Relaxed structures: Ta3Nb on amorphous HfO2

The learned potential PET-MAD made the oxide and the electrode by melting and quenching. DFT then relaxed the atoms toward forces of 0.1 eV/Å.

A periodic stack of oxide and electrode (Hf42Nb17O84Ta50), relaxed in r2SCAN:
193
Lattice="10.5 0 0 0 10.5 0 0 0 26.4613" pbc="T T T"
Hf 1.672 0.661 0.105
O 10.319 10.047 0.058
Hf 3.741 5.808 0.234
Hf 5.306 0.329 0.308
Hf 6.788 7.192 0.864
O 6.727 9.387 0.924
O 1.163 2.464 1.075
O 0.074 7.804 1.275
O 5.493 5.769 1.475
O 8.861 0.888 1.65
O 0.304 4.839 1.591
O 3.176 4.677 1.828
O 4.306 9.755 1.803
O 1.569 10.219 1.941
O 3.181 7.226 1.978
O 5.732 1.38 2.063
Hf 10.081 9.642 2.147
O 8.389 6.717 2.216
Hf 1.686 3.632 2.694
Hf 10.442 6.383 2.767
O 6.057 7.702 2.844
Hf 6.209 9.771 2.984
Hf 2.927 9.038 3.126
Hf 4.455 6.1 3.163
O 8.286 9.091 3.279
Hf 8.66 1.979 3.392
O 2.612 2.032 3.525
Hf 4.584 2.082 3.562
O 0.804 8.097 3.619
O 10.463 3.051 3.771
O 4.733 4.126 3.839
O 10.028 0.317 3.852
O 1.587 5.271 4.031
O 7.243 0.726 4.101
O 7.609 3.546 4.103
O 4.6 0.011 4.216
Hf 7.787 7.244 4.151
O 9.281 5.801 4.371
O 3.884 7.662 4.479
O 1.976 9.999 4.831
O 6.206 6.142 4.915
Hf 0.943 1.302 5.199
O 6.504 8.837 5.253
Hf 8.507 10.124 5.338
Hf 9.227 4 5.417
O 9.262 1.921 5.502
O 5.238 2.225 5.468
O 9.189 8.187 5.505
Hf 5.908 4.171 5.633
Hf 0.754 8.556 5.68
O 1.996 2.937 5.981
Hf 2.05 5.032 6.022
Hf 5.351 0.316 6.207
O 4.124 5.358 6.234
Hf 5.064 7.454 6.223
O 10.347 10.307 6.326
O 1.869 7.055 6.384
O 0.107 4.799 6.649
O 7.692 4.144 6.664
O 7.261 0.364 6.763
O 4.421 9.213 7.068
Ta 2.109 2.291 7.949
Ta 0.403 0.158 8.246
Ta 4.454 4.989 8.276
Ta 1.633 7.333 8.476
Ta 7.343 1.158 8.6
Ta 7.064 4.051 8.572
Ta 2.991 9.872 8.574
Ta 0.185 5.016 8.655
Nb 9.517 7.507 9.024
Nb 5.672 9.082 9.155
Ta 4.705 1.944 9.315
Nb 6.578 6.794 9.32
Ta 9.939 2.696 9.988
Ta 2.502 4.112 10.088
Ta 8.967 10.352 10.071
Nb 3.578 7.12 10.248
Ta 1.737 1.249 10.619
Ta 8.64 5.227 10.732
Ta 5.444 4.702 10.875
Ta 1.06 9.047 10.883
Ta 7.15 2.389 10.996
Nb 3.808 9.955 11.235
Ta 0.889 6.268 11.41
Ta 8.575 7.915 11.438
Nb 6.581 10.469 11.642
Nb 3.915 2.252 12.024
Ta 5.495 7.804 12.055
Ta 9.653 0.689 12.48
Ta 1.069 3.452 12.455
Nb 8.679 3.498 12.717
Ta 3.62 5.225 12.786
Ta 2.752 8.062 13.138
Ta 5.716 3.201 13.534
Nb 6.638 5.897 13.507
Ta 10.477 8.323 13.473
Nb 1.766 0.305 13.605
Ta 9.444 5.752 13.699
Ta 7.516 8.819 13.851
Ta 4.837 10.484 13.868
Ta 7.572 1.325 14.257
Ta 1.648 5.58 14.547
Ta 2.95 2.56 14.778
Ta 10.373 2.74 14.886
Ta 4.719 7.695 14.971
Ta 9.577 10.362 15.199
Ta 7.59 4.088 15.535
Nb 4.514 4.637 15.726
Ta 1.109 8.569 15.88
Ta 5.651 1.765 16.026
Ta 8.816 7.489 15.971
Ta 3.512 10.051 16.184
Ta 6.812 9.607 16.435
Ta 10.226 5.19 16.458
Nb 1.116 1.028 16.875
Ta 6.214 6.395 16.864
Ta 2.825 6.791 16.962
Nb 8.645 2.034 17.07
Nb 1.834 3.989 17.267
Ta 3.635 2.24 17.689
Ta 9.514 9.723 17.902
Nb 6.102 3.631 18.042
Nb 4.825 8.407 18.349
Ta 0.226 7.141 18.441
Ta 8.44 4.877 18.487
Ta 7.814 7.66 18.524
Nb 1.794 9.469 18.537
Ta 4.128 5.387 18.747
Hf 6.597 0.538 18.999
O 5.096 2.031 19.327
O 8.532 0.241 19.554
O 5.385 9.649 20.012
Hf 1.549 3.381 20.273
O 4.645 6.94 20.323
O 0.573 6.963 20.407
O 7.393 7.581 20.493
Hf 10.251 0.197 20.604
O 3.428 4.401 20.59
O 8.685 4.79 20.712
O 1.701 9.728 20.692
O 2.76 1.888 20.812
O 10.414 2.221 20.9
Hf 9.163 6.744 21.129
Hf 4.721 2.614 21.174
O 6.646 1.868 21.486
Hf 5.905 8.375 21.458
O 9.703 8.873 21.627
O 5.777 4.358 21.702
Hf 7.629 3.577 21.925
Hf 4.243 5.763 21.977
Hf 1.233 8.15 22.082
O 1.151 3.969 22.207
Hf 2.607 0.484 22.312
O 2.418 6.565 22.391
O 4.568 0.948 22.465
O 7.028 9.685 22.492
O 0.515 0.441 22.601
O 10.394 6.38 22.876
O 2.928 9.113 22.941
O 8.011 7.16 22.969
O 4.991 7.404 23.048
O 8.56 2.157 23.146
Hf 0.117 2.378 23.118
O 3.507 4.493 23.407
Hf 6.513 0.868 23.529
Hf 8.841 8.944 23.545
O 2.274 1.922 23.733
O 7.596 4.522 23.75
Hf 1.526 5.308 23.771
O 0.413 8.678 23.898
O 5.625 2.718 24.012
O 10.249 4.125 24.248
Hf 8.895 5.993 24.449
O 8.172 0.004 24.594
Hf 3.963 8.426 24.637
Hf 3.711 2.982 24.757
O 5.213 10.08 24.808
O 2.567 6.884 25.206
O 0.175 1.777 25.315
O 8.977 7.886 25.299
Hf 6.83 3.779 25.473
O 2.204 4.214 25.58
O 0.216 6.002 25.57
O 2.389 9.413 25.742
Hf 0.658 8.042 25.801
O 6.763 1.627 25.922
O 4.904 4.289 25.915
O 7.504 5.695 26.021
O 5.044 7.392 26.04
Hf 8.848 1.139 26.114
O 3.592 1.459 26.257
Hf 0.224 3.843 26.27
O 8.714 3.222 26.361

A periodic stack of oxide and electrode (Hf42Nb17O84Ta50), relaxed in r2SCAN:
193
Lattice="10.5 0 0 0 10.5 0 0 0 25.6798" pbc="T T T"
O 6.308 8.809 0.121
O 4.238 0.805 0.201
Hf 7.139 0.157 0.367
O 0.644 0.883 0.417
O 0.839 5.29 0.439
O 8.98 7.629 0.352
Hf 2.218 6.97 0.748
O 6.512 2.066 0.753
O 3.411 8.652 0.952
O 4.071 3.056 1.386
O 3.951 6.261 1.626
O 6.592 6.742 1.565
O 9.245 3.136 1.767
Hf 5.167 8.161 1.813
O 8.249 0.692 2.015
Hf 10.366 1.287 2.228
Hf 0.061 4.648 2.223
O 5.733 10.15 2.233
O 2.539 0.255 2.289
Hf 4.262 1.209 2.283
O 6.272 4.363 2.252
Hf 9.669 7.921 2.288
O 0.996 6.829 2.401
O 1.104 2.863 2.501
O 8.972 5.976 2.547
Hf 7.464 2.808 2.691
Hf 4.239 4.584 2.685
O 0.111 9.777 2.65
O 8.003 8.572 3.133
O 2.296 4.894 3.269
Hf 7.035 6.026 3.477
O 5.97 1.659 3.732
O 5.418 7.821 3.8
Hf 7.376 10.366 3.798
O 3.607 2.531 3.962
Hf 1.539 9.695 4.14
O 8.666 1.473 4.208
O 7.84 4.177 4.16
O 0.076 4.55 4.295
O 0.041 7.917 4.336
O 0.786 1.257 4.445
O 5.175 5.23 4.373
Hf 1.714 3.179 4.458
O 2.661 7.967 4.538
Hf 1.421 6.309 4.616
O 3.434 10.424 4.854
O 7.974 6.636 5.21
O 5.929 10.124 5.31
Hf 4.7 1.346 5.464
Hf 4.463 8.606 5.488
O 8.378 9.893 5.606
O 2.449 4.72 5.744
Hf 8.778 4.775 5.852
Hf 9.762 0.962 5.955
Hf 9.263 8.059 5.975
O 0.518 9.762 5.96
O 10.404 6.127 6.105
O 9.578 2.972 6.36
Hf 4.789 4.896 6.355
O 4.227 2.922 6.643
O 6.774 4.487 6.578
O 4.549 6.897 6.639
O 3.031 8.889 7.206
Nb 6.822 9.853 7.261
Nb 2.49 3.847 7.803
Nb 1.085 9.325 7.912
Ta 0.466 6.473 7.987
Ta 3.048 7.056 8.253
Ta 6.03 7.258 8.321
Ta 9.59 3.061 8.409
Ta 6.905 4.132 8.544
Ta 4.221 9.865 8.578
Ta 4.544 2.148 8.692
Ta 1.447 1.694 8.782
Nb 8.845 8.459 8.85
Ta 7.14 1.307 9.271
Ta 8.873 5.887 9.425
Ta 4.352 5 9.641
Nb 9.691 0.195 9.876
Ta 0.996 4.633 10.007
Nb 6.565 9.272 10.182
Ta 0.618 7.842 10.586
Ta 4.279 7.783 10.591
Ta 2.085 10.445 10.592
Nb 8.464 3.304 10.95
Ta 5.789 3.095 11.12
Ta 6.772 5.979 11.148
Nb 3.027 2.988 11.2
Ta 0.357 2.236 11.386
Ta 4.657 0.398 11.537
Ta 8.57 8.236 11.805
Nb 2.424 6.186 11.851
Nb 9.577 5.339 12.211
Nb 7.372 0.791 12.448
Ta 2.638 8.939 12.724
Ta 10.442 10.125 12.737
Nb 4.748 5.099 12.834
Ta 5.794 8.418 12.858
Ta 7.233 3.752 13.481
Ta 1.471 4.21 13.467
Ta 2.048 1.282 13.572
Ta 0.167 7.318 13.594
Ta 4.677 2.331 13.677
Ta 9.508 2.26 13.883
Ta 7.489 6.63 14.053
Ta 8.187 9.462 14.368
Ta 3.692 7.127 14.55
Ta 4.472 10.189 14.585
Nb 9.363 5.042 15.128
Ta 1.424 9.289 15.185
Ta 6.648 1.405 15.449
Ta 3.344 4.005 15.492
Nb 6.012 4.781 15.683
Ta 1.495 6.08 15.923
Ta 9.919 0.687 15.992
Ta 5.97 8.163 15.985
Ta 0.672 3.141 16.139
Ta 9.634 7.794 16.244
Ta 2.753 1.231 16.314
Nb 8.249 3.071 16.794
Ta 3.413 9.204 17.217
Nb 7.857 9.804 17.167
Ta 4.168 6.374 17.311
Ta 7.518 6.329 17.425
Nb 4.833 3.549 17.9
Ta 10.035 5.273 17.952
Ta 0.566 9.89 18.018
Ta 2.255 4.094 18.177
Ta 1.313 7.269 18.419
O 8.105 2.812 18.898
Ta 9.105 8.024 19.032
Hf 5.689 8.474 19.011
O 4.13 9.831 19.052
O 5.196 1.895 19.241
Hf 7.168 1.064 19.333
Hf 3.08 1.174 19.299
Hf 10.283 2.29 19.332
O 4.442 6.944 19.332
O 7.455 9.505 19.32
O 1.022 0.41 19.734
O 1.69 2.874 19.7
O 7.159 6.769 19.703
O 5.531 4.327 19.919
O 9.863 4.345 19.852
Hf 7.708 4.611 19.941
O 1.754 5.793 19.875
Hf 3.732 5.485 20.399
O 8.922 0.971 20.564
O 6.177 0.759 21.153
Hf 5.164 2.651 21.223
Hf 0.092 6.164 21.185
O 9.197 8.018 21.155
O 1.272 8.114 21.29
Hf 10.484 9.92 21.289
O 3.396 1.637 21.389
O 7.348 3.095 21.406
O 8.616 5.435 21.763
Hf 7.364 7.199 21.773
O 3.806 4.1 21.941
O 5.882 8.503 21.898
O 0.551 1.474 22.135
O 3.498 6.715 22.143
O 1.043 4.696 22.371
O 6.178 5.559 22.415
Hf 7.618 1.056 22.473
Hf 2.134 2.719 22.714
O 8.999 10.146 22.781
Hf 2.078 7.926 23.136
O 5.85 2.561 23.265
Hf 7.421 4.074 23.278
O 0.122 6.951 23.351
O 0.731 9.613 23.35
Hf 4.29 5.45 23.601
O 8.595 2.347 23.707
O 7.8 7.763 23.726
Hf 5.439 8.92 23.791
O 3.471 9.219 23.927
O 6.509 0.153 24.02
O 2.199 1.202 24.113
Hf 10.416 1.215 24.104
O 0.547 3.111 24.271
O 3.442 3.692 24.322
Hf 0.199 5.041 24.261
Hf 9.62 8.636 24.347
O 2.584 6.351 24.492
O 5.33 7 24.508
O 8.657 5.161 24.57
O 6.052 4.574 24.85
Hf 4.944 2.679 25.188
O 8.98 10.349 25.26
Hf 7.2 6.556 25.361
O 1.098 8.482 25.526
Hf 2.408 10.329 25.63

A periodic stack of oxide and electrode (Hf42Nb17O84Ta50), relaxed in r2SCAN:
193
Lattice="10.5 0 0 0 10.5 0 0 0 25.6456" pbc="T T T"
Hf 3.563 7.171 0.169
O 1.241 0.75 0.273
Hf 3.025 10.219 0.272
Hf 1.382 4.68 0.41
O 6.352 0.895 0.467
Hf 6.691 9.45 0.668
O 7.614 5.31 0.987
O 7.806 7.779 0.959
O 10.264 5.952 1.233
O 8.389 2.432 1.428
O 0.221 3.355 1.411
O 4.925 6.258 1.389
O 2.244 6.273 1.534
Hf 10.293 1.27 1.634
O 5.186 2.839 1.641
O 2.957 3.834 1.666
Hf 0.743 7.802 1.716
O 2.813 8.703 1.764
O 3.774 0.522 1.912
Hf 9.133 4.442 2.14
O 10.277 9.615 2.095
O 5.671 8.608 2.281
Hf 6.733 6.745 2.372
O 7.57 10.344 2.447
Hf 6.592 1.632 2.451
O 1.504 1.438 2.771
Hf 3.47 2.28 2.917
Hf 3.594 5.574 3.072
Hf 4.091 9.414 3.324
O 7.709 5.284 3.491
O 0.52 7.513 3.622
O 9.663 1.2 3.702
O 8.213 7.723 3.733
Hf 8.944 9.575 3.708
O 5.168 0.89 3.809
O 7.378 2.784 3.908
O 5.392 6.091 3.948
O 4.575 3.692 4.043
O 10.069 4.694 4.031
O 3.365 7.485 4.056
O 2.308 5.169 4.453
O 2.386 9.856 4.469
Hf 1.041 0.9 4.663
O 2.373 2.568 4.788
Hf 6.413 4.414 4.887
O 5.237 8.978 5.027
Hf 8.915 6.246 5.055
O 10.416 9.637 5.183
O 7.788 0.154 5.269
Hf 1.513 8.133 5.274
Hf 8.5 2.119 5.515
Hf 0.977 4.374 5.614
Hf 4.835 7.14 5.745
O 0.019 2.443 5.771
O 6.956 6.517 5.797
O 8.261 4.184 5.918
Hf 5.766 0.209 5.957
O 0.314 6.367 6.039
O 3.871 0.93 6.122
Hf 3.935 3.026 6.094
O 6.081 2.405 6.173
O 4.997 4.954 6.321
O 3.006 7.463 6.579
O 2.564 4.276 7.093
Nb 8.538 9.716 7.128
Ta 7.437 7.35 7.605
Nb 0.462 1.671 7.731
Nb 3.263 0.508 7.96
Nb 8.398 4.271 8.048
Ta 10.117 6.757 8.041
Ta 5.868 4.975 8.216
Ta 6.037 2.217 8.457
Ta 2.891 8.212 8.453
Ta 0.534 9.562 8.476
Ta 3.004 3.008 8.842
Nb 2.187 5.613 8.876
Ta 5.946 9.938 8.862
Nb 8.797 1.186 9.167
Ta 0.177 3.638 9.315
Ta 5.267 7.276 9.55
Ta 8.436 8.799 9.861
Ta 7.793 6.111 10.263
Ta 1.301 0.877 10.351
Ta 4.595 4.524 10.498
Ta 0.629 7.929 10.566
Nb 4.301 1.572 10.759
Ta 7.334 3.431 10.789
Nb 3.732 9.538 10.974
Ta 10.371 5.306 11.203
Ta 7.026 0.734 11.319
Nb 3.089 6.88 11.469
Nb 2.274 3.781 11.723
Ta 9.879 2.491 11.912
Ta 6.374 8.558 11.884
Ta 9.582 10.242 12.084
Ta 5.851 5.895 12.516
Ta 8.933 7.488 12.619
Ta 2.092 1.292 12.808
Nb 5.236 2.974 12.956
Ta 1.574 9.1 12.994
Ta 8.34 4.701 13.195
Ta 4.822 0.232 13.41
Nb 1.009 6.36 13.452
Ta 4.194 8.04 13.824
Ta 7.901 2.023 13.947
Ta 3.491 5.119 14.097
Nb 0.463 3.635 14.214
Nb 7.463 9.834 14.27
Nb 0.054 0.92 14.706
Ta 6.892 7.13 14.759
Ta 3.123 2.537 15.07
Ta 9.992 8.763 15.074
Ta 6.207 4.222 15.155
Ta 9.403 5.994 15.43
Ta 2.655 10.304 15.412
Ta 1.983 7.497 15.645
Nb 5.636 1.404 15.751
Ta 5.332 9.248 16.24
Ta 1.557 4.779 16.371
Ta 4.492 6.45 16.379
Ta 8.698 0.794 16.495
Ta 8.059 8.481 16.953
Ta 9.456 3.778 17.206
Ta 1.218 2.031 17.312
Ta 4.11 3.919 17.41
Ta 6.946 5.649 17.383
Ta 6.84 2.831 17.593
Ta 0.082 6.999 17.692
Nb 0.677 9.811 17.655
Ta 3.244 8.574 17.803
Ta 3.667 0.845 17.878
O 8.922 7.972 18.71
O 9.737 4.092 19.225
Hf 1.326 4.438 19.311
O 6.843 6.233 19.326
O 1.428 2.372 19.375
O 3.556 4.255 19.53
O 7.035 2.442 19.624
O 0.788 6.394 19.557
O 0.314 9.697 19.674
O 3.554 7.906 19.794
Hf 4.696 6.068 19.931
O 4.08 1.018 19.974
Hf 7.923 4.478 20.026
Hf 5.002 2.858 20.052
Hf 1.499 8.162 20.219
O 6.775 10.071 20.226
Hf 4.831 9.615 20.271
Hf 7.762 7.939 20.367
Hf 1.039 0.859 20.617
O 5.841 4.609 20.998
O 9.727 1.262 21.158
O 8.626 6.166 21.171
O 5.764 7.72 21.197
Hf 7.733 1.218 21.264
O 2.207 9.638 21.465
O 3.483 5.86 21.578
O 7.983 3.327 21.811
O 0.935 4.594 21.83
O 8.551 9.004 21.787
O 5.727 1.984 21.897
O 0.727 7.479 22.062
O 2.127 1.804 22.242
O 4.821 9.92 22.387
Hf 10.062 5.843 22.691
Hf 4.021 1.298 22.925
Hf 6.504 4.178 22.918
Hf 2.611 4.858 23.01
O 7.736 0.741 23.245
O 4.251 3.549 23.231
Hf 5.303 8.085 23.182
Hf 1.692 8.723 23.332
O 0.183 10.133 23.467
O 6.083 6.142 23.741
O 3.433 7.535 23.664
Hf 8.818 9.432 23.688
O 8.444 4.992 23.75
O 2.669 10.434 23.895
Hf 0.989 1.532 24.058
O 9.361 7.451 24.072
O 0.992 5.607 24.229
O 6.954 8.549 24.303
O 9.782 2.233 24.657
O 2.032 3.196 24.706
O 6.373 3.237 24.709
O 4.104 1.48 24.946
Hf 7.778 6.492 24.922
Hf 7.863 1.772 25.029
O 3.422 5.254 25.048
O 1.682 8.366 25.378
O 4.698 8.915 25.404
Hf 4.371 3.378 25.478
O 8.609 10.375 25.557

A periodic stack of oxide and electrode (Hf42Nb17O84Ta50), relaxed in r2SCAN:
193
Lattice="10.5 0 0 0 10.5 0 0 0 26.4398" pbc="T T T"
O 8.933 7.877 0.067
Hf 5.175 4.006 0.177
O 4.553 0.047 0.343
Hf 3.24 6.79 0.356
Hf 7.221 6.628 0.472
O 1.1 1.307 0.599
Hf 3.121 1.521 0.721
O 8.632 2.431 0.792
O 8.923 5.516 0.85
O 7.03 9.707 1.025
O 5.34 7.374 1.076
O 1.406 6.147 1.246
Hf 6.884 1.355 1.465
O 0.516 9.226 1.476
O 6.494 4.902 1.563
O 3.886 5.139 1.612
O 3.011 8.386 1.641
O 4.93 2.424 1.714
Hf 9.006 9.1 1.878
Hf 4.907 9.228 1.874
Hf 8.684 3.999 2.113
O 7.895 7.436 2.445
O 2.538 2.813 2.499
O 0.09 3.624 2.486
O 3.151 0.276 2.595
Hf 2.005 4.784 2.573
O 8.599 0.289 2.79
O 7.365 2.623 2.927
O 5.758 0.398 3.07
Hf 1.661 9.393 3.105
Hf 5.336 5.007 3.28
Hf 4.073 1.816 3.72
O 4.758 8.676 3.822
O 10.165 8.717 3.831
O 7.936 4.875 3.871
O 0.78 0.573 3.983
O 3.468 5.561 4.037
Hf 0.764 2.608 4.235
O 5.388 3.367 4.41
O 1.143 4.737 4.368
Hf 7.852 6.967 4.376
O 5.902 6.447 4.514
Hf 9.215 0.086 4.718
O 2.148 8.099 4.673
O 9.367 2.248 4.789
O 7.742 8.963 4.802
O 2.735 2.683 4.979
Hf 7.423 2.96 4.997
Hf 5.955 10.014 4.985
Hf 4.045 7.366 5.272
O 4.324 0.639 5.422
O 7.327 0.973 5.41
O 9.373 6.624 5.651
Hf 2.542 4.517 5.931
Hf 0.483 7.861 5.897
O 5.439 8.486 6.274
O 0.711 3.342 6.363
O 10.246 9.714 6.353
O 4.04 5.745 6.52
O 7.819 4.168 6.56
O 1.202 6.03 6.634
Hf 9.773 4.841 6.76
Nb 3.403 0.585 7.41
Ta 1.474 2.585 8.138
Ta 6.079 8.087 8.124
Ta 0.783 10.247 8.051
Nb 6.891 4.816 8.557
Nb 4.1 5.575 8.555
Ta 1.316 6.082 8.777
Ta 4.423 2.665 8.935
Nb 3.21 8.505 8.99
Ta 8.865 6.835 9.238
Nb 8.105 9.567 9.529
Ta 9.816 4.009 9.567
Ta 5.325 10.32 9.727
Ta 2.48 0.748 10.116
Nb 10.231 1.279 10.215
Ta 7.227 2.412 10.185
Ta 0.672 8.541 10.328
Ta 2.204 3.697 10.743
Ta 5.834 7.397 10.68
Ta 5.172 4.537 11.018
Ta 7.892 5.073 11.236
Ta 2.886 6.465 11.231
Nb 0.144 5.764 11.402
Ta 4.73 1.752 11.612
Ta 8.657 7.875 11.779
Ta 3.208 9.256 11.813
Ta 7.576 0.353 11.953
Ta 9.705 2.835 12.469
Ta 10.496 10.372 12.733
Ta 2.159 1.789 12.827
Nb 5.695 9.148 13.084
Ta 6.899 3.2 13.173
Ta 6.337 6.217 13.272
Ta 0.899 7.662 13.328
Ta 4.078 3.953 13.391
Nb 1.381 4.652 13.708
Ta 3.679 7.057 13.748
Ta 8.998 5.588 13.769
Nb 5.257 1.05 14.193
Ta 8.213 8.497 14.224
Ta 2.478 10.051 14.388
Ta 8.363 1.058 14.617
Ta 0.556 1.937 15.026
Ta 10.293 9.462 15.538
Ta 5.894 4.469 15.705
Nb 5.489 7.591 15.696
Ta 3.408 2.288 15.807
Ta 8.886 3.712 15.871
Nb 3.087 5.114 15.923
Ta 0.214 6.069 16.006
Ta 2.335 7.866 16.222
Ta 4.425 10.077 16.414
Ta 8.044 6.66 16.521
Ta 7.54 9.67 16.583
Ta 6.364 1.85 16.869
Nb 1.638 0.161 17.05
Ta 9.337 1.397 17.439
Ta 1.397 3.101 17.693
Nb 4.919 6.164 17.897
Ta 0.013 8.078 17.999
Nb 7.22 4.172 18.257
Ta 4.187 3.692 18.41
Ta 9.833 5.019 18.472
Ta 1.98 5.905 18.49
Ta 5.768 8.994 18.472
Nb 3.749 1.08 18.728
Nb 3.111 8.798 18.867
O 9.269 1.155 19.431
O 6.098 5.849 19.654
Hf 0.671 0.227 19.772
Hf 7.237 1.442 19.823
O 10.273 8.879 19.881
O 7.341 3.41 20.225
O 6.196 9.081 20.439
O 2.671 10.415 20.393
O 4.365 3.949 20.532
O 2.032 5.738 20.543
O 5.156 1.048 20.55
O 9.841 5.07 20.618
Hf 0.04 7.061 20.795
O 3.628 7.943 20.849
Hf 1.196 3.815 20.907
Hf 4.274 6.03 20.864
Hf 7.639 5.36 21.044
O 8.045 0.179 21.383
O 8.499 7.249 21.363
Hf 4.337 9.705 21.443
O 0.572 0.425 21.905
Hf 4.727 2.507 21.935
O 10.165 2.824 22.022
Hf 7.436 8.842 21.991
O 2.605 2.669 22.129
O 6.028 6.153 22.195
O 0.807 7.85 22.359
O 6.631 2.158 22.561
Hf 9.337 1.011 22.72
O 1.26 4.85 22.83
O 8.053 4.517 22.909
O 3.578 6.131 23.017
O 5.58 8.793 23.004
O 4.139 0.843 23.074
O 2.882 9.351 23.174
Hf 1.979 1.02 23.284
O 8.593 9.586 23.544
Hf 10.004 4.266 23.617
O 4.838 3.734 23.654
Hf 2.137 7.5 23.661
Hf 6.915 3.281 24.12
Hf 5.41 6.553 24.109
Hf 2.805 4.262 24.206
O 9.78 6.178 24.218
O 8.831 2.383 24.3
O 0.185 0.555 24.386
O 1.371 2.723 24.385
Hf 4.477 9.932 24.663
O 6.334 0.091 24.87
O 3.948 7.944 25.105
O 1.939 5.852 25.2
O 6.757 7.697 25.162
O 2.628 0.31 25.304
O 6.647 5.146 25.326
O 1.124 8.101 25.407
Hf 7.802 9.45 25.372
O 4.279 5.481 25.496
O 10.323 4.165 25.702
Hf 10.146 2.19 25.928
O 6.385 2.532 26.02
O 3.4 3.115 25.988
Hf 10.433 6.278 26.026
Hf 0.803 9.948 26.011
O 9.319 10.458 26.383
